CsRbBrI (P4/mmm)

The formula and the starting structure were drawn at random, so another structure may well be more stable.

Method
We optimised the atoms and lattice with plane-wave PBEsol in VASP, keeping the symmetry. For comparison we relaxed it with the machine-learned potential SevenNet-0.

Computing times, on virtual CPUs of a shared Intel Xeon server
Method | k-points | One run
PBEsol (VASP) | 5×5×4 | 29 s on 1 CPU
r2SCAN (VASP) | 5×5×4 | 3.4 min on 1 CPU
HSE06 (VASP) | 3×3×2 | 60 s on 1 CPU
SevenNet-0 | n/a | under 1 s on 1 CPU
One run is the wall time to compute the 4-atom cell from scratch, at fixed geometry with those k-points, plus any analysis of its bands, orbitals and charges, which differs between methods.

The formation energy's elemental references include the Br2 molecule and the I2 molecule.

Structure
The crystal is tetragonal (P4/mmm). Its primitive cell in extended XYZ format, in Å:
4
Lattice="5.2038 0 0 0 5.2038 0 0 0 7.215" pbc="T T T"
Br 2.602 2.602 0
Rb 0 0 0
I 0 0 3.607
Cs 2.602 2.602 3.607

Cs has 2 Br at 3.61 and 4 I at 3.68 Å; Rb has 4 Br at 3.68 and 2 I at 3.61 Å.

Properties
Property | PBEsol | SevenNet-0
Formation energy (eV/atom) | −1.746 | −1.744
Bulk modulus (GPa) | 11 | 11
Long-wavelength refractive index | 1.65 | n/a
Shear modulus (GPa) | 5 | 3

Stability
At 0 K, PBEsol finds a vibration that is very soft or unstable, though PBEsol in the program GPAW finds no imaginary vibration at the zone centre.